Relaxed structures from a DFT study of the Σ75 (7-51)[11-2] symmetric tilt grain boundary in fcc Ir

They can include metastable forms and reference structures, such as a clean host or a free molecule. Learned potentials proposed many of the starting structures, and made any amorphous part.

One form of the boundary (Ir54), relaxed in r2SCAN:
{"group": "P2_1/m", "cell": {"a": 4.709, "b": 24.655, "c": 7.193, "beta": 109.11}, "sites": [["Ir", "2e", 0.0879, 0.25, 0.0117], ["Ir", "2e", 0.1494, 0.25, 0.6541], ["Ir", "2e", 0.3415, 0.75, 0.6818], ["Ir", "4f", 0.1819, 0.1929, 0.3525], ["Ir", "4f", 0.1971, 0.1481, 0.7234], ["Ir", "4f", 0.2054, 0.1194, 0.0782], ["Ir", "4f", 0.2192, 0.0818, 0.4396], ["Ir", "4f", 0.2357, 0.0421, 0.8025], ["Ir", "4f", 0.2439, 0.0115, 0.1602], ["Ir", "4f", 0.2602, 0.5274, 0.5203], ["Ir", "4f", 0.2775, 0.5657, 0.8793], ["Ir", "4f", 0.2832, 0.5954, 0.234], ["Ir", "4f", 0.302, 0.6364, 0.6032], ["Ir", "4f", 0.3138, 0.6741, 0.9573], ["Ir", "4f", 0.3251, 0.6994, 0.3141]]}

One form of the boundary (Ir54), relaxed in r2SCAN:
{"group": "P2_1/c", "cell": {"a": 7.193, "b": 24.669, "c": 4.709, "beta": 109.11}, "sites": [["Ir", "2d", 0.5, 0, 0.5], ["Ir", "4e", 0.02, 0.7009, 0.423], ["Ir", "4e", 0.0585, 0.6464, 0.9456], ["Ir", "4e", 0.1007, 0.5924, 0.4654], ["Ir", "4e", 0.141, 0.5379, 0.9853], ["Ir", "4e", 0.1789, 0.0155, 0.0048], ["Ir", "4e", 0.2155, 0.0687, 0.5246], ["Ir", "4e", 0.2536, 0.1228, 0.0453], ["Ir", "4e", 0.2978, 0.1739, 0.5665], ["Ir", "4e", 0.3229, 0.7239, 0.9223], ["Ir", "4e", 0.3395, 0.2253, 0.0918], ["Ir", "4e", 0.3742, 0.6637, 0.4382], ["Ir", "4e", 0.419, 0.6083, 0.9604], ["Ir", "4e", 0.4599, 0.5549, 0.4804]]}

One form of the boundary (Ir52), relaxed in r2SCAN:
{"group": "P2_1/m", "cell": {"a": 4.709, "b": 23.791, "c": 7.193, "beta": 109.11}, "sites": [["Ir", "2a", 0, 0, 0], ["Ir", "2e", 0.1044, 0.75, 0.5135], ["Ir", "2e", 0.1674, 0.75, 0.1561], ["Ir", "2e", 0.4115, 0.25, 0.149], ["Ir", "4f", 0.0138, 0.5347, 0.3578], ["Ir", "4f", 0.0264, 0.5775, 0.7221], ["Ir", "4f", 0.0385, 0.6117, 0.0817], ["Ir", "4f", 0.0518, 0.6448, 0.4342], ["Ir", "4f", 0.064, 0.6917, 0.8144], ["Ir", "4f", 0.4241, 0.1975, 0.524], ["Ir", "4f", 0.4434, 0.1694, 0.8798], ["Ir", "4f", 0.4525, 0.1333, 0.2334], ["Ir", "4f", 0.467, 0.09, 0.6058], ["Ir", "4f", 0.4771, 0.0562, 0.9609], ["Ir", "4f", 0.4949, 0.0212, 0.3186]]}

One form of the boundary (Ir106), relaxed in r2SCAN:
106
Lattice="9.4182 0 0 -2.3546 6.797 0 0 0 24.2583" pbc="T T T"
Ir 0.806 4.835 0.012
Ir 5.498 4.865 0.012
Ir 0.021 0.202 0.535
Ir 4.727 0.206 0.532
Ir 1.585 2.384 1.017
Ir 6.306 2.388 1.018
Ir -1.557 4.569 1.374
Ir 3.15 4.576 1.367
Ir 4.727 6.744 1.847
Ir 0.02 6.747 1.856
Ir 3.952 2.113 2.347
Ir 8.658 2.102 2.354
Ir 0.796 4.301 2.702
Ir 5.505 4.312 2.69
Ir 2.358 6.483 3.173
Ir 7.103 6.477 3.19
Ir 1.592 1.826 3.689
Ir 6.303 1.827 3.694
Ir 7.842 4.046 4.023
Ir 3.15 4.059 4.006
Ir 0.038 6.183 4.536
Ir 4.766 6.178 4.502
Ir 8.624 1.538 5.047
Ir 3.948 1.537 5.054
Ir 0.777 3.76 5.342
Ir 5.49 3.757 5.348
Ir 2.459 5.942 5.704
Ir 7.072 5.92 5.814
Ir 1.595 1.263 6.388
Ir 6.32 1.206 6.508
Ir 3.116 3.498 6.603
Ir 7.809 3.491 6.642
Ir 8.706 0.82 7.817
Ir 3.887 1.298 7.94
Ir 0.615 3.199 7.928
Ir 5.451 3.393 7.893
Ir 1.619 5.476 7.893
Ir -0.881 5.828 7.912
Ir 4.647 5.763 8.696
Ir 3.089 3.596 9.199
Ir 7.808 3.591 9.223
Ir 1.565 1.286 9.445
Ir 6.29 1.406 9.405
Ir 7.023 6.034 9.999
Ir 2.396 6.07 10.11
Ir 0.742 3.872 10.495
Ir 5.441 3.898 10.473
Ir 3.898 1.654 10.798
Ir 8.621 1.669 10.831
Ir -0.004 6.289 11.328
Ir 4.717 6.331 11.349
Ir 3.104 4.154 11.834
Ir 7.82 4.162 11.819
Ir 1.566 1.932 12.142
Ir 6.258 1.962 12.141
Ir 2.336 6.591 12.661
Ir 7.043 6.595 12.664
Ir 0.758 4.409 13.147
Ir 5.478 4.413 13.146
Ir 3.914 2.221 13.496
Ir 8.621 2.228 13.503
Ir 2.337 0.053 13.976
Ir 7.043 0.05 13.985
Ir -1.595 4.695 14.483
Ir 3.111 4.684 14.477
Ir 1.559 2.485 14.819
Ir 6.268 2.496 14.832
Ir -0.039 0.32 15.319
Ir 4.706 0.314 15.302
Ir 0.761 4.97 15.823
Ir 5.472 4.971 15.818
Ir 3.914 2.738 16.135
Ir -0.779 2.752 16.152
Ir 2.297 0.619 16.632
Ir 7.026 0.614 16.665
Ir -1.561 5.259 17.176
Ir 3.116 5.26 17.183
Ir 1.574 3.04 17.477
Ir 6.287 3.037 17.471
Ir 4.605 0.855 17.833
Ir -0.008 0.877 17.943
Ir 5.469 5.534 18.517
Ir 0.744 5.591 18.637
Ir 3.948 3.299 18.732
Ir -0.746 3.306 18.771
Ir -1.643 5.977 19.946
Ir 7.945 0.969 20.041
Ir 5.444 1.321 20.022
Ir 1.613 3.404 20.022
Ir 6.448 3.598 20.057
Ir 3.176 5.499 20.069
Ir 2.416 1.034 20.825
Ir 3.975 3.201 21.328
Ir -0.744 3.206 21.352
Ir 0.774 5.391 21.534
Ir 5.498 5.511 21.574
Ir 0.041 0.763 22.128
Ir 4.667 0.727 22.239
Ir 1.622 2.899 22.602
Ir 6.321 2.925 22.624
Ir 3.166 5.143 22.927
Ir -1.557 5.128 22.961
Ir 2.346 0.466 23.478
Ir 7.068 0.508 23.457
Ir -0.756 2.635 23.948
Ir 3.96 2.643 23.963

One form of the boundary (Ir56), relaxed in r2SCAN:
{"group": "P2_1/c", "cell": {"a": 7.193, "b": 25.614, "c": 4.709, "beta": 109.11}, "sites": [["Ir", "4e", 0.0221, 0.7251, 0.3307], ["Ir", "4e", 0.0329, 0.1665, 0.6855], ["Ir", "4e", 0.0775, 0.1134, 0.2078], ["Ir", "4e", 0.1196, 0.0611, 0.7282], ["Ir", "4e", 0.1603, 0.0085, 0.2477], ["Ir", "4e", 0.1985, 0.5433, 0.2678], ["Ir", "4e", 0.2386, 0.5963, 0.7871], ["Ir", "4e", 0.2817, 0.6488, 0.3065], ["Ir", "4e", 0.3175, 0.2262, 0.6516], ["Ir", "4e", 0.3212, 0.7008, 0.828], ["Ir", "4e", 0.3624, 0.177, 0.1798], ["Ir", "4e", 0.4056, 0.1279, 0.6996], ["Ir", "4e", 0.4433, 0.0763, 0.2209], ["Ir", "4e", 0.4805, 0.0258, 0.7408]]}

The cleaved cell (Ir54), relaxed in r2SCAN:
54
Lattice="4.7091 0 0 -2.3546 6.797 0 0 0 37.6695" pbc="T T F"
Ir -0.86 4.451 7.097
Ir 2.349 2.336 7.484
Ir 0.821 0.105 7.857
Ir 1.531 4.762 8.205
Ir 0.008 2.522 8.623
Ir 3.162 0.387 9.047
Ir -0.769 5.05 9.593
Ir 2.351 2.883 10.036
Ir 0.797 0.693 10.449
Ir 1.572 5.324 10.929
Ir 0 3.134 11.338
Ir 3.142 0.96 11.732
Ir -0.785 5.573 12.234
Ir 2.358 3.394 12.665
Ir 0.789 1.212 13.063
Ir 1.583 5.835 13.558
Ir -0.003 3.673 14.018
Ir 3.148 1.466 14.37
Ir -0.774 6.109 14.929
Ir 2.348 3.961 15.353
Ir 0.802 1.724 15.699
Ir 1.569 6.403 16.257
Ir -0.001 4.259 16.701
Ir 3.146 2.029 16.959
Ir -0.771 6.667 17.596
Ir 0.819 2.312 18.228
Ir 2.303 4.614 18.192
Ir 3.174 2.312 19.442
Ir -0.051 4.614 19.478
Ir 1.584 6.667 20.073
Ir 0.791 2.029 20.711
Ir 2.353 4.259 20.969
Ir -0.786 6.403 21.413
Ir 3.157 1.724 21.971
Ir -0.006 3.961 22.317
Ir 1.581 6.109 22.74
Ir 0.794 1.466 23.299
Ir 2.352 3.673 23.651
Ir -0.772 5.835 24.111
Ir 3.144 1.212 24.606
Ir 0.003 3.394 25.004
Ir 1.57 5.573 25.435
Ir 0.788 0.96 25.937
Ir 2.355 3.134 26.331
Ir -0.782 5.324 26.74
Ir 3.151 0.693 27.221
Ir -0.004 2.883 27.633
Ir 1.586 5.05 28.077
Ir 0.807 0.387 28.622
Ir 2.363 2.522 29.046
Ir -0.824 4.762 29.465
Ir 3.175 0.105 29.813
Ir -0.006 2.336 30.186
Ir 1.494 4.451 30.573
